Relaxed structures from a DFT study of interstitial H in amorphous Ga-Zn oxide (Ga:Zn = 1:2)

They can include metastable forms and reference structures, such as a clean host or a free molecule. Learned potentials proposed many of the starting structures, and made any amorphous part.

A periodic cell (Ga24HO84Zn48, charge +1), relaxed in r2SCAN:
157
Lattice="12.67 0 0 0 12.67 0 0 0 12.67" pbc="T T T"
Ga 0.535 9.179 0.054
O 8.634 9.955 0.078
Zn 3.507 10.696 0.123
O 6.541 11.598 0.116
O 6.692 7.886 0.361
O 11.851 10.342 0.636
Zn 5.635 0.518 0.766
Zn 7.166 6.111 0.919
O 3.708 12.487 0.906
Zn 10.212 9.335 1.031
Zn 6.857 9.854 0.956
O 11.903 0.985 1.086
Zn 8.873 3.819 1.096
Ga 10.065 0.695 1.194
Zn 1.054 6.106 1.254
Ga 10.33 6.3 1.314
O 1.375 8.05 1.348
Zn 4.353 5.659 1.506
O 8.928 2.042 1.688
Zn 12.122 11.797 1.943
O 8.767 5.609 2.096
O 3.117 10.247 2.077
O 2.645 5.444 2.209
O 11.963 5.882 2.195
O 6.16 1.052 2.513
O 5.925 6.087 2.537
O 10.224 12.069 2.511
Zn 2.503 12.191 2.483
O 10.389 8.038 2.571
Ga 2.305 8.779 2.779
O 6.162 9.773 2.763
Zn 4.725 10.943 3.003
Ga 7.708 1.809 3.079
Zn 5.745 7.869 3.305
O 0.783 11.872 3.299
Zn 12.137 7.608 3.443
Zn 7.446 5.206 3.503
Ga 2.748 4.531 3.746
Zn 12.033 4.595 3.686
O 3.777 8.096 3.715
Zn 4.877 1.556 3.844
O 7.165 3.358 3.897
O 0.841 8.916 3.92
O 3.909 12.402 3.888
O 3.616 2.96 4.012
Zn 9.244 8.04 4.04
Ga 9.98 12.047 4.342
O 8.602 0.908 4.403
O 1.069 3.986 4.419
O 10.526 3.835 4.526
Zn 7.038 10.136 4.487
H 0.893 0.515 4.631
O 7.392 8.131 4.563
Ga 0.277 10.574 4.586
O 11.138 10.485 4.759
O 12.173 6.359 5.022
O 8.66 10.907 5.048
Zn 10.168 2.143 5.234
Zn 2.225 2.52 5.325
O 3.008 5.621 5.28
O 1.141 1.002 5.443
O 8.126 5.588 5.354
Ga 3.649 7.406 5.402
O 10.886 0.439 5.594
Zn 10.046 5.242 5.684
O 5.596 1.161 5.782
Zn 7.45 3.704 5.787
Zn 1.05 5.43 5.818
O 5.371 6.81 5.801
O 5.716 10.699 5.778
Zn 4.408 12.117 5.752
O 9.926 8.098 5.861
Zn 7.582 0.856 6.062
Ga 7.179 7.049 6.107
O 1.179 10.929 6.149
Ga 9.731 9.908 6.186
Zn 11.649 7.473 6.535
Zn 4.647 5.141 6.582
O 8.759 2.56 6.706
O 2.63 8.061 6.721
O 5.913 3.758 6.949
Ga 1.511 12.592 6.91
O 3.125 2.805 7.028
Ga 4.836 2.132 7.17
O 3.321 12.601 7.267
O 10.667 5.802 7.433
Zn 1.651 9.553 7.393
O 8.05 9.581 7.425
Ga 6.629 10.791 7.361
Zn 11.192 12.496 7.375
O 10.622 10.632 7.633
O 7.575 12.389 7.593
O 0.952 5.165 7.755
O 0.031 8.41 7.827
O 7.502 6.708 7.884
Zn 2.168 6.854 8.129
O 0.267 0.233 8.211
O 3.703 5.599 8.162
Ga 9.643 2.653 8.346
O 11.43 3.12 8.351
Zn 2.544 3.969 8.407
Ga 11.926 4.873 8.469
Zn 9.339 6.567 8.575
O 5.458 10.668 8.748
O 10.039 0.869 8.801
O 5.605 1.941 8.841
Zn 6.692 3.6 8.82
Ga 11.545 9.48 8.762
Zn 3.77 11.634 8.907
O 2.281 10.323 9.104
Ga 8.624 9.47 9.167
Ga 8.479 12.625 9.167
O 10.118 8.326 9.29
Zn 12.197 1.52 9.494
O 8.532 3.549 9.481
Ga 6.805 6.666 9.63
O 5.913 4.918 10.006
Ga 4.069 5.736 10.02
O 5.138 7.349 10.044
O 11.792 5.694 10.115
O 2.474 7.11 10.061
Zn 5.526 9.414 10.128
O 8.885 11.046 10.087
O 7.338 8.664 10.189
O 2.995 4.181 10.265
O 11.97 10.33 10.26
Zn 1.012 11.288 10.252
Ga 5.632 0.979 10.403
O 8.507 6.354 10.398
Zn 2.682 8.986 10.546
O 4.079 12.649 10.531
O 7.376 0.403 10.58
Zn 0.929 6.414 10.905
Zn 10.907 7.366 10.918
O 12.433 2.72 11.038
O 0.032 0.082 11.052
Zn 8.712 4.59 11.135
Zn 11.155 11.515 11.506
O 12.614 7.888 11.619
Zn 1.986 3.658 11.743
Zn 11.774 4.377 11.683
O 4.346 9.327 11.685
Zn 5.658 3.938 11.796
Zn 8.277 8.132 11.839
Ga 8.125 11.641 11.822
O 1.793 10.228 11.881
Zn 3.349 0.978 12.009
O 5.257 2.003 11.971
Zn 5.026 7.541 12.075
Ga 0.226 1.426 12.291
O 0.86 5.091 12.33
O 4.537 5.644 12.294
O 9.703 12.549 12.261
O 7.364 4.429 12.615
O 10.188 4.745 12.637
O 9.99 7.554 12.641
O 1.931 2.006 12.665

A periodic cell (Ga24HO84Zn48, charge +1), relaxed in HSE06:
157
Lattice="12.67 0 0 0 12.67 0 0 0 12.67" pbc="T T T"
Ga 0.534 9.17 0.064
O 8.644 9.954 0.081
Zn 3.5 10.685 0.123
O 6.559 11.597 0.128
O 6.7 7.88 0.359
O 11.859 10.333 0.65
Zn 5.644 0.514 0.767
Zn 7.163 6.103 0.923
O 3.712 12.477 0.899
Zn 10.219 9.322 1.032
Zn 6.876 9.852 0.969
O 11.905 0.986 1.077
Zn 8.877 3.814 1.077
Ga 10.069 0.701 1.198
Zn 1.055 6.093 1.259
Ga 10.327 6.291 1.31
O 1.373 8.042 1.355
Zn 4.357 5.639 1.522
O 8.94 2.046 1.696
Zn 12.12 11.807 1.95
O 8.769 5.6 2.086
O 3.112 10.24 2.078
O 2.645 5.411 2.205
O 11.958 5.876 2.191
O 6.163 1.085 2.501
O 5.93 6.087 2.542
O 10.231 12.086 2.518
Zn 2.518 12.191 2.493
O 10.381 8.03 2.576
Ga 2.296 8.778 2.781
O 6.17 9.766 2.772
Zn 4.715 10.912 3.007
Ga 7.713 1.813 3.079
Zn 5.745 7.864 3.316
O 0.79 11.867 3.297
Zn 12.129 7.603 3.443
Zn 7.459 5.201 3.5
Ga 2.734 4.513 3.745
Zn 12.029 4.584 3.68
O 3.766 8.095 3.716
Zn 4.878 1.553 3.841
O 7.177 3.358 3.898
O 0.834 8.922 3.912
O 3.927 12.391 3.884
O 3.602 2.948 4.006
Zn 9.247 8.06 4.056
Ga 9.983 12.047 4.344
O 8.591 0.903 4.402
O 1.063 3.978 4.422
O 10.53 3.835 4.534
Zn 7.036 10.13 4.506
H 0.91 0.497 4.619
O 7.389 8.128 4.575
Ga 0.279 10.577 4.584
O 11.144 10.495 4.76
O 12.169 6.36 5.024
O 8.672 10.895 5.035
Zn 10.151 2.143 5.231
Zn 2.221 2.513 5.332
O 3 5.616 5.265
O 1.153 0.983 5.428
O 8.127 5.59 5.356
Ga 3.639 7.397 5.396
O 10.876 0.442 5.591
Zn 10.05 5.246 5.684
O 5.591 1.169 5.787
Zn 7.45 3.708 5.786
Zn 1.042 5.422 5.813
O 5.36 6.806 5.793
O 5.723 10.709 5.789
Zn 4.41 12.123 5.755
O 9.934 8.118 5.867
Zn 7.578 0.853 6.068
Ga 7.165 7.037 6.101
O 1.171 10.924 6.149
Ga 9.735 9.921 6.194
Zn 11.649 7.477 6.538
Zn 4.636 5.136 6.569
O 8.755 2.562 6.708
O 2.623 8.05 6.714
O 5.912 3.764 6.945
Ga 1.503 12.585 6.905
O 3.131 2.804 7.03
Ga 4.843 2.145 7.17
O 3.305 12.587 7.262
O 10.665 5.808 7.435
Zn 1.649 9.548 7.392
O 8.056 9.603 7.435
Ga 6.628 10.796 7.371
Zn 11.184 12.509 7.374
O 10.621 10.642 7.635
O 7.567 12.393 7.603
O 0.945 5.162 7.752
O 0.018 8.429 7.827
O 7.493 6.73 7.876
Zn 2.179 6.845 8.128
O 0.26 0.257 8.192
O 3.705 5.593 8.156
Ga 9.637 2.655 8.347
O 11.416 3.132 8.355
Zn 2.542 3.97 8.408
Ga 11.92 4.879 8.466
Zn 9.332 6.595 8.56
O 5.45 10.66 8.744
O 10.022 0.876 8.802
O 5.606 1.945 8.837
Zn 6.688 3.603 8.821
Ga 11.536 9.492 8.763
Zn 3.767 11.635 8.906
O 2.279 10.32 9.107
Ga 8.622 9.48 9.173
Ga 8.47 12.63 9.175
O 10.115 8.34 9.297
Zn 12.194 1.523 9.492
O 8.528 3.546 9.477
Ga 6.808 6.669 9.623
O 5.914 4.926 10.001
Ga 4.076 5.734 10.006
O 5.142 7.343 10.04
O 11.797 5.695 10.11
O 2.478 7.104 10.057
Zn 5.533 9.411 10.125
O 8.869 11.053 10.092
O 7.341 8.663 10.186
O 3.005 4.186 10.266
O 11.958 10.336 10.26
Zn 1.009 11.266 10.273
Ga 5.63 0.986 10.4
O 8.505 6.359 10.384
O 4.077 -0.001 10.517
Zn 2.687 8.983 10.543
O 7.369 0.404 10.583
Zn 0.926 6.422 10.902
Zn 10.912 7.366 10.919
O 12.418 2.712 11.041
O 0.045 0.081 11.057
Zn 8.707 4.599 11.126
Zn 11.17 11.526 11.522
O 12.616 7.893 11.62
Zn 1.996 3.671 11.749
Zn 11.782 4.379 11.676
O 4.346 9.321 11.677
Zn 5.659 3.945 11.798
Zn 8.278 8.139 11.841
Ga 8.131 11.644 11.828
O 1.79 10.21 11.889
Zn 3.366 0.985 12.019
O 5.26 2.005 11.967
Zn 5.04 7.538 12.066
Ga 0.23 1.429 12.286
O 0.865 5.096 12.323
O 4.555 5.643 12.315
O 9.702 12.549 12.273
O 1.931 2.01 12.649
O 7.369 4.426 12.607
O 10.193 4.744 12.629
O 9.991 7.545 12.641

A periodic cell (Ga24HO84Zn48, charge +1), relaxed in r2SCAN:
157
Lattice="12.67 0 0 0 12.67 0 0 0 12.67" pbc="T T T"
O 2.014 1.952 0.025
Ga 0.515 9.119 0.042
O 8.669 9.918 0.046
Zn 3.413 10.655 0.133
O 6.733 11.661 0.147
O 6.695 7.917 0.384
O 11.818 10.305 0.539
Zn 5.841 0.584 0.726
Zn 7.146 6.127 0.918
O 4.082 12.333 0.851
Zn 10.217 9.267 0.996
Zn 6.886 9.916 0.986
O 11.952 0.936 1.084
Zn 8.837 3.796 1.085
Ga 10.102 0.685 1.155
Zn 1.047 6.054 1.253
Ga 10.306 6.24 1.284
O 1.19 8.008 1.429
Zn 4.327 5.675 1.523
O 8.97 2.023 1.697
Zn 12.13 11.718 1.849
O 2.941 10.205 1.996
O 8.744 5.581 2.083
O 2.624 5.359 2.199
O 11.933 5.81 2.167
O 5.901 6.146 2.536
O 10.205 12.036 2.456
O 6.214 1.065 2.556
O 10.369 8.005 2.55
Zn 4.447 11.284 2.552
O 5.961 9.941 2.691
Ga 2.207 8.804 2.804
Ga 7.767 1.811 3.106
Zn 5.645 8.005 3.189
O 0.574 11.576 3.322
Zn 12.116 7.521 3.381
Zn 7.394 5.234 3.494
Zn 12.033 4.524 3.638
O 3.694 8.039 3.667
Zn 4.903 1.629 3.837
Ga 2.73 4.514 3.776
O 7.236 3.361 3.923
O 3.863 12.526 3.943
Zn 2.01 12.599 3.851
Zn 9.17 8.051 3.981
O 0.782 8.778 4.041
O 3.592 2.957 4.099
Ga 9.91 11.978 4.257
O 8.704 0.903 4.44
O 1.04 3.969 4.44
Zn 6.881 10.228 4.372
O 10.5 3.848 4.485
O 7.321 8.197 4.49
Ga 0.134 10.408 4.672
O 10.992 10.48 4.816
O 12.062 6.303 5.015
O 8.546 10.932 5.01
Zn 10.084 2.205 5.216
H 12.025 0.632 5.307
O 1.158 0.921 5.332
O 2.961 5.625 5.293
O 8.13 5.645 5.316
Zn 2.145 2.522 5.416
Ga 3.626 7.405 5.37
O 11.066 0.51 5.543
Zn 10.09 5.355 5.579
O 5.623 1.185 5.78
Zn 7.49 3.782 5.812
Zn 0.995 5.442 5.81
O 5.348 6.822 5.792
O 9.848 8.082 5.823
O 5.676 10.668 5.804
Zn 4.463 12.126 5.754
Zn 7.562 0.884 6.08
Ga 7.154 7.108 6.055
Ga 9.584 9.889 6.173
O 1.087 10.914 6.172
Zn 11.594 7.493 6.498
Zn 4.656 5.173 6.592
O 8.764 2.546 6.707
O 2.652 8.066 6.725
O 5.93 3.786 6.939
Ga 1.512 12.613 6.865
O 3.129 2.794 7.067
Ga 4.854 2.168 7.159
O 3.311 12.558 7.242
O 10.652 5.79 7.413
O 8.014 9.545 7.412
Zn 1.67 9.553 7.389
Ga 6.606 10.773 7.356
O 7.599 12.348 7.548
Zn 11.182 12.433 7.497
O 10.547 10.616 7.594
O 0.945 5.158 7.747
O 7.468 6.717 7.841
O 0.007 8.42 7.756
Zn 2.181 6.84 8.107
O 0.26 0.294 8.157
O 3.705 5.585 8.169
Ga 9.661 2.647 8.354
O 11.446 3.106 8.37
Zn 2.546 3.969 8.432
Ga 11.914 4.876 8.45
Zn 9.303 6.546 8.525
O 10.014 0.847 8.749
Ga 11.519 9.464 8.706
O 5.652 1.94 8.809
Zn 6.701 3.612 8.824
O 5.483 10.699 8.777
Zn 3.778 11.653 8.909
O 2.318 10.303 9.09
Ga 8.45 12.617 9.139
Ga 8.615 9.451 9.157
O 10.109 8.311 9.255
Zn 12.31 1.555 9.501
O 8.547 3.554 9.468
Ga 6.792 6.677 9.601
O 5.915 4.927 9.999
Ga 4.064 5.741 10.029
O 2.462 7.079 10.047
O 5.129 7.351 10.039
O 8.893 11.037 10.046
O 11.779 5.651 10.114
Zn 5.518 9.426 10.138
O 11.975 10.386 10.141
O 7.329 8.657 10.178
Zn 1.054 11.248 10.241
O 3.01 4.176 10.286
Ga 5.646 0.996 10.388
O 8.502 6.35 10.359
O 4.076 0.038 10.499
Zn 2.699 8.948 10.521
O 7.394 0.419 10.555
Zn 0.918 6.384 10.895
Zn 10.881 7.318 10.881
O 0.111 0.066 11.035
O 12.53 2.698 11.067
Zn 8.715 4.599 11.125
O 12.595 7.885 11.539
Zn 11.222 11.5 11.476
Zn 11.789 4.337 11.683
O 4.332 9.316 11.672
Zn 2.01 3.605 11.757
Zn 5.655 3.959 11.788
Zn 8.261 8.123 11.835
O 1.761 10.157 11.842
Ga 8.222 11.623 11.787
O 5.33 2.024 11.967
Zn 3.456 0.888 12.138
Zn 5.036 7.557 12.081
O 9.78 12.564 12.204
Ga 0.316 1.373 12.309
O 0.876 5.059 12.319
O 4.547 5.662 12.308
O 7.363 4.447 12.606
O 10.184 4.687 12.618
O 9.98 7.491 12.612

A periodic cell (Ga24HO84Zn48, charge +1), relaxed in HSE06:
157
Lattice="12.67 0 0 0 12.67 0 0 0 12.67" pbc="T T T"
O 2.017 1.955 0.018
Ga 0.518 9.115 0.048
O 8.676 9.92 0.053
Zn 3.422 10.634 0.126
O 6.75 11.661 0.157
O 6.702 7.909 0.378
O 11.827 10.3 0.552
Zn 5.845 0.577 0.73
O 4.089 12.318 0.842
Zn 7.138 6.116 0.921
Zn 10.224 9.258 0.995
Zn 6.895 9.917 0.993
O 11.955 0.943 1.077
Zn 8.842 3.793 1.068
Ga 10.108 0.695 1.159
Zn 1.045 6.044 1.261
Ga 10.302 6.233 1.28
O 1.19 8 1.427
Zn 4.328 5.658 1.538
O 8.977 2.027 1.705
Zn 12.134 11.73 1.855
O 2.97 10.164 1.981
O 8.744 5.574 2.073
O 2.623 5.337 2.201
O 11.924 5.806 2.165
O 5.903 6.144 2.54
O 10.221 12.059 2.466
O 6.216 1.09 2.55
O 10.356 8.002 2.555
Zn 4.436 11.274 2.551
O 5.971 9.937 2.697
Ga 2.203 8.795 2.801
Ga 7.771 1.813 3.108
Zn 5.637 8.005 3.195
O 0.61 11.556 3.3
Zn 12.103 7.52 3.382
Zn 7.405 5.23 3.49
Zn 12.025 4.516 3.634
O 3.683 8.027 3.671
Zn 4.894 1.616 3.836
Ga 2.714 4.494 3.774
O 7.249 3.361 3.924
O 3.857 12.516 3.942
Zn 2.001 12.631 3.853
Zn 9.169 8.069 3.998
O 0.774 8.783 4.026
O 3.568 2.938 4.084
Ga 9.917 11.982 4.259
O 8.696 0.897 4.442
O 1.03 3.962 4.442
Zn 6.88 10.222 4.386
O 10.504 3.847 4.497
O 7.314 8.193 4.502
Ga 0.145 10.415 4.661
O 11.009 10.504 4.824
O 12.06 6.306 5.018
O 8.563 10.918 4.994
Zn 10.07 2.205 5.216
H 12.022 0.646 5.313
O 1.151 0.923 5.336
O 2.954 5.611 5.282
O 8.13 5.648 5.317
Zn 2.141 2.522 5.429
Ga 3.614 7.389 5.367
O 11.066 0.521 5.539
Zn 10.095 5.356 5.583
O 5.617 1.19 5.784
Zn 7.489 3.785 5.81
Zn 0.989 5.433 5.807
O 5.334 6.813 5.793
O 9.862 8.106 5.825
O 5.686 10.684 5.812
Zn 4.458 12.128 5.755
Ga 7.136 7.095 6.048
Zn 7.556 0.884 6.086
Ga 9.591 9.903 6.182
O 1.096 10.914 6.161
Zn 11.597 7.497 6.502
Zn 4.645 5.162 6.585
O 8.761 2.55 6.709
O 2.634 8.049 6.714
O 5.929 3.786 6.936
Ga 1.505 12.607 6.863
O 3.135 2.794 7.073
Ga 4.858 2.173 7.161
O 3.298 12.553 7.238
O 10.653 5.795 7.418
Zn 1.668 9.549 7.382
O 8.024 9.57 7.423
Ga 6.608 10.779 7.363
Zn 11.174 12.45 7.498
O 10.551 10.63 7.595
O 7.593 12.354 7.557
O 0.937 5.154 7.745
O 7.463 6.74 7.833
O 12.664 8.442 7.757
O 0.254 0.31 8.144
Zn 2.191 6.83 8.109
O 3.705 5.576 8.167
Ga 9.654 2.648 8.356
O 11.433 3.116 8.38
Zn 2.543 3.969 8.437
Ga 11.909 4.879 8.451
Zn 9.3 6.575 8.511
O 9.998 0.852 8.749
Ga 11.511 9.479 8.709
O 5.649 1.94 8.808
Zn 6.697 3.608 8.825
O 5.474 10.691 8.768
Zn 3.775 11.653 8.907
O 2.313 10.302 9.087
Ga 8.441 12.62 9.147
Ga 8.614 9.459 9.163
O 10.108 8.325 9.261
Zn 12.311 1.556 9.503
O 8.54 3.544 9.467
Ga 6.797 6.673 9.592
O 5.917 4.929 9.994
Ga 4.071 5.736 10.018
O 2.468 7.073 10.044
O 5.137 7.34 10.031
O 11.785 5.653 10.111
Zn 5.526 9.416 10.125
O 11.961 10.397 10.143
O 8.877 11.043 10.053
O 7.334 8.653 10.176
O 3.018 4.179 10.289
O 8.502 6.349 10.342
Zn 1.046 11.23 10.256
Ga 5.64 1 10.388
O 4.07 0.054 10.488
Zn 2.699 8.948 10.513
O 7.384 0.417 10.556
Zn 0.918 6.393 10.897
Zn 10.889 7.32 10.882
O 0.119 0.069 11.041
O 12.536 2.696 11.07
Zn 8.71 4.605 11.116
O 12.599 7.894 11.537
Zn 11.236 11.509 11.497
Zn 11.798 4.34 11.678
O 4.332 9.305 11.651
Zn 2.011 3.614 11.759
Zn 5.655 3.962 11.792
Zn 8.261 8.133 11.839
O 1.761 10.145 11.845
Ga 8.23 11.625 11.795
O 5.331 2.022 11.966
Zn 3.47 0.892 12.146
Zn 5.05 7.553 12.069
O 9.78 12.566 12.217
Ga 0.324 1.377 12.307
O 0.879 5.067 12.316
O 4.565 5.661 12.329
O 7.368 4.441 12.598
O 10.19 4.685 12.611
O 9.982 7.484 12.611

A periodic cell (Ga24HO84Zn48, charge +1), relaxed in r2SCAN:
157
Lattice="12.67 0 0 0 12.67 0 0 0 12.67" pbc="T T T"
O 1.993 1.938 0.014
Ga 0.554 9.144 0.027
O 8.672 9.915 0.062
O 6.702 11.641 0.121
O 6.7 7.915 0.381
O 11.853 10.297 0.584
Zn 5.854 0.591 0.698
Zn 7.147 6.115 0.902
O 4.059 12.325 0.861
Zn 10.236 9.267 0.999
Zn 6.896 9.905 0.985
O 11.936 0.953 1.099
Zn 8.832 3.788 1.076
Ga 10.083 0.681 1.185
Zn 1.024 6.052 1.243
Ga 10.303 6.24 1.284
O 1.331 7.999 1.348
Zn 4.325 5.677 1.488
O 8.911 2.007 1.663
Zn 12.1 11.752 1.902
O 8.739 5.57 2.069
O 2.846 10.247 2.09
O 2.628 5.441 2.21
O 11.93 5.817 2.181
H 2.091 10.854 2.295
O 6.156 1.062 2.528
O 5.896 6.143 2.51
O 10.351 7.995 2.548
Zn 4.529 11.366 2.55
O 10.227 12.055 2.503
O 5.932 9.955 2.677
Ga 2.217 8.654 2.831
Ga 7.716 1.814 3.089
Zn 5.69 7.986 3.187
O 0.784 11.475 3.185
Zn 12.049 7.502 3.443
Zn 7.389 5.232 3.483
Zn 12.009 4.496 3.647
O 3.739 8.059 3.678
Ga 2.736 4.558 3.766
Zn 4.9 1.652 3.86
O 7.157 3.368 3.891
O 3.848 12.527 3.94
Zn 1.975 0.052 3.955
Zn 9.174 8.105 3.994
O 0.781 8.734 4.011
O 3.609 3.008 4.08
Ga 9.929 12.005 4.329
O 8.599 0.894 4.396
O 1.05 4.007 4.421
Zn 6.879 10.232 4.374
O 10.495 3.782 4.5
O 7.309 8.191 4.475
Ga 0.171 10.411 4.623
O 11.041 10.392 4.75
O 12.03 6.287 5.039
O 8.58 10.857 4.97
Zn 10.191 2.097 5.23
O 8.137 5.627 5.301
O 2.956 5.657 5.294
O 1.231 1.014 5.389
Zn 2.189 2.607 5.439
Ga 3.665 7.409 5.395
O 10.859 0.373 5.585
Zn 10.081 5.284 5.599
O 5.619 1.186 5.785
Zn 7.5 3.745 5.778
Zn 0.99 5.459 5.805
O 5.371 6.796 5.793
O 9.816 8.063 5.846
O 5.689 10.7 5.803
Zn 4.446 12.14 5.764
Ga 7.182 7.091 6.048
Zn 7.593 0.885 6.07
O 1.165 10.941 6.084
Ga 9.62 9.883 6.175
Zn 11.562 7.48 6.526
Zn 4.669 5.152 6.611
O 8.775 2.555 6.697
O 2.686 8.101 6.729
O 5.959 3.776 6.948
Ga 1.491 12.639 6.871
O 3.178 2.861 7.075
Ga 4.872 2.164 7.171
Zn 1.666 9.583 7.348
O 3.304 12.584 7.263
O 10.646 5.774 7.423
O 8.023 9.564 7.419
Ga 6.627 10.799 7.354
Zn 11.185 12.456 7.366
O 10.57 10.603 7.599
O 7.619 12.372 7.563
O 0.946 5.179 7.744
O 0.02 8.428 7.74
O 7.483 6.719 7.839
Zn 2.18 6.87 8.1
O 0.259 0.191 8.207
O 3.704 5.615 8.169
Ga 9.667 2.648 8.333
O 11.457 3.105 8.366
Zn 2.535 4.001 8.434
Ga 11.921 4.87 8.454
Zn 9.311 6.542 8.541
Ga 11.535 9.468 8.711
O 10.064 0.863 8.79
O 5.636 1.932 8.835
Zn 6.721 3.596 8.82
O 5.484 10.714 8.766
Zn 3.773 11.653 8.902
O 2.3 10.309 9.073
Ga 8.505 12.617 9.143
Ga 8.635 9.453 9.153
O 10.125 8.301 9.26
Zn 12.209 1.495 9.499
O 8.559 3.547 9.469
Ga 6.797 6.662 9.59
O 5.908 4.919 9.98
Ga 4.063 5.747 10.029
O 2.464 7.091 10.047
O 5.142 7.354 10.028
O 11.793 5.658 10.116
Zn 5.532 9.41 10.094
O 8.927 11.033 10.057
O 7.345 8.663 10.177
O 11.989 10.315 10.199
Zn 1.018 11.284 10.176
O 2.995 4.188 10.287
Ga 5.662 0.949 10.382
O 8.492 6.346 10.369
Zn 2.675 8.963 10.503
O 7.416 0.402 10.554
O 4.103 12.629 10.557
Zn 0.937 6.365 10.903
Zn 10.92 7.342 10.885
O 0.064 0.05 11.047
O 12.519 2.685 11.054
Zn 8.722 4.591 11.121
Zn 11.211 11.465 11.501
O 12.631 7.866 11.581
O 4.341 9.314 11.642
Zn 1.967 3.583 11.722
Zn 11.775 4.325 11.668
Zn 5.659 3.95 11.761
Zn 8.274 8.117 11.828
O 1.795 10.21 11.844
Ga 8.221 11.615 11.788
O 5.32 2.006 11.95
Zn 3.468 0.94 12.127
Zn 5.057 7.557 12.062
O 9.777 12.538 12.238
Ga 0.285 1.365 12.306
O 0.86 5.04 12.322
O 4.549 5.665 12.278
O 7.355 4.436 12.591
O 10.182 4.686 12.617
O 9.996 7.495 12.606
Zn 3.515 10.767 12.611

A periodic cell (Ga24HO84Zn48, charge +1), relaxed in HSE06:
157
Lattice="12.67 0 0 0 12.67 0 0 0 12.67" pbc="T T T"
O 1.998 1.939 0.007
Ga 0.555 9.136 0.035
O 8.68 9.916 0.068
O 6.718 11.641 0.128
O 6.708 7.907 0.376
O 11.861 10.289 0.594
Zn 5.862 0.586 0.7
Zn 7.144 6.105 0.906
O 4.07 12.308 0.852
Zn 10.24 9.258 1.001
Zn 6.902 9.904 0.988
O 11.941 0.954 1.09
Zn 8.839 3.783 1.058
Ga 10.091 0.688 1.19
Zn 1.026 6.04 1.25
Ga 10.3 6.233 1.279
O 1.333 7.991 1.349
Zn 4.33 5.655 1.501
O 8.925 2.011 1.674
Zn 12.106 11.757 1.904
O 8.742 5.561 2.058
O 2.834 10.242 2.095
O 2.629 5.412 2.208
O 11.924 5.814 2.178
H 2.081 10.845 2.314
O 6.16 1.091 2.519
O 5.9 6.14 2.514
Zn 4.517 11.353 2.549
O 10.241 12.071 2.51
O 10.339 7.993 2.554
O 5.935 9.95 2.68
Ga 2.21 8.651 2.83
Ga 7.721 1.817 3.091
Zn 5.685 7.982 3.194
O 0.797 11.471 3.178
Zn 12.037 7.499 3.443
Zn 7.404 5.229 3.48
Zn 12.005 4.486 3.64
O 3.726 8.05 3.677
Ga 2.722 4.541 3.765
Zn 1.974 0.064 3.94
Zn 4.895 1.644 3.856
O 7.171 3.369 3.892
O 3.848 12.521 3.936
Zn 9.176 8.14 4.012
O 0.773 8.739 3.998
O 3.593 2.995 4.069
Ga 9.936 12.004 4.329
O 8.587 0.885 4.397
O 1.042 4 4.424
Zn 6.874 10.227 4.387
O 10.5 3.785 4.509
O 7.302 8.188 4.485
Ga 0.179 10.415 4.619
O 11.055 10.405 4.756
O 8.597 10.834 4.947
O 12.028 6.292 5.042
Zn 10.171 2.098 5.228
O 2.948 5.648 5.282
O 8.136 5.63 5.304
O 1.242 1.008 5.385
Zn 2.19 2.603 5.448
Ga 3.651 7.398 5.389
O 10.848 0.378 5.58
Zn 10.088 5.292 5.599
O 5.612 1.194 5.789
Zn 7.499 3.75 5.777
Zn 0.982 5.45 5.802
O 5.356 6.793 5.79
O 5.697 10.717 5.811
Zn 4.443 12.146 5.764
O 9.828 8.085 5.852
Ga 7.165 7.08 6.039
Zn 7.587 0.884 6.075
O 1.166 10.938 6.081
Ga 9.623 9.897 6.185
Zn 11.564 7.486 6.529
Zn 4.661 5.147 6.604
O 8.77 2.558 6.7
O 2.669 8.086 6.718
O 5.957 3.779 6.945
Ga 1.487 12.634 6.865
O 3.182 2.857 7.081
Ga 4.878 2.174 7.173
Zn 1.664 9.579 7.346
O 3.293 12.571 7.259
O 10.647 5.781 7.426
O 8.03 9.588 7.429
Ga 6.625 10.805 7.363
Zn 11.178 12.472 7.364
O 10.569 10.616 7.602
O 7.611 12.376 7.573
O 0.939 5.176 7.742
O 0.006 8.451 7.742
O 7.475 6.743 7.83
Zn 2.193 6.86 8.102
O 0.253 0.216 8.187
O 3.707 5.606 8.168
Ga 9.66 2.648 8.335
O 11.443 3.116 8.374
Zn 2.534 4.001 8.437
Ga 11.915 4.876 8.453
Zn 9.305 6.572 8.523
Ga 11.526 9.484 8.713
O 10.048 0.869 8.79
O 5.636 1.933 8.833
Zn 6.717 3.594 8.821
O 5.475 10.702 8.76
Zn 3.77 11.651 8.9
O 2.298 10.306 9.076
Ga 8.633 9.462 9.159
Ga 8.496 12.621 9.151
O 10.122 8.316 9.264
Zn 12.215 1.5 9.497
O 8.553 3.539 9.467
Ga 6.8 6.66 9.582
O 5.911 4.922 9.977
Ga 4.07 5.741 10.021
O 2.471 7.083 10.046
O 5.149 7.344 10.024
O 11.799 5.659 10.112
Zn 5.54 9.402 10.089
O 8.912 11.039 10.063
O 7.35 8.661 10.175
O 11.976 10.325 10.2
Zn 1.016 11.261 10.2
O 3.004 4.189 10.289
Ga 5.658 0.955 10.381
O 8.492 6.347 10.35
Zn 2.679 8.957 10.5
O 4.099 12.645 10.545
O 7.407 0.401 10.556
Zn 0.937 6.373 10.903
Zn 10.926 7.342 10.885
O 0.076 0.052 11.051
O 12.526 2.682 11.057
Zn 8.717 4.598 11.11
Zn 11.224 11.477 11.516
O 12.635 7.875 11.574
O 4.342 9.305 11.632
Zn 1.968 3.59 11.725
Zn 11.785 4.327 11.662
Zn 5.66 3.954 11.764
Zn 8.276 8.127 11.831
Ga 8.229 11.617 11.795
O 1.794 10.194 11.851
O 5.323 2.004 11.95
Zn 3.483 0.944 12.137
Zn 5.07 7.551 12.052
Ga 0.294 1.367 12.303
O 0.864 5.046 12.319
O 4.564 5.661 12.295
O 9.777 12.54 12.251
O 7.361 4.432 12.583
O 10.188 4.684 12.609
O 9.998 7.488 12.606
Zn 3.514 10.75 12.61
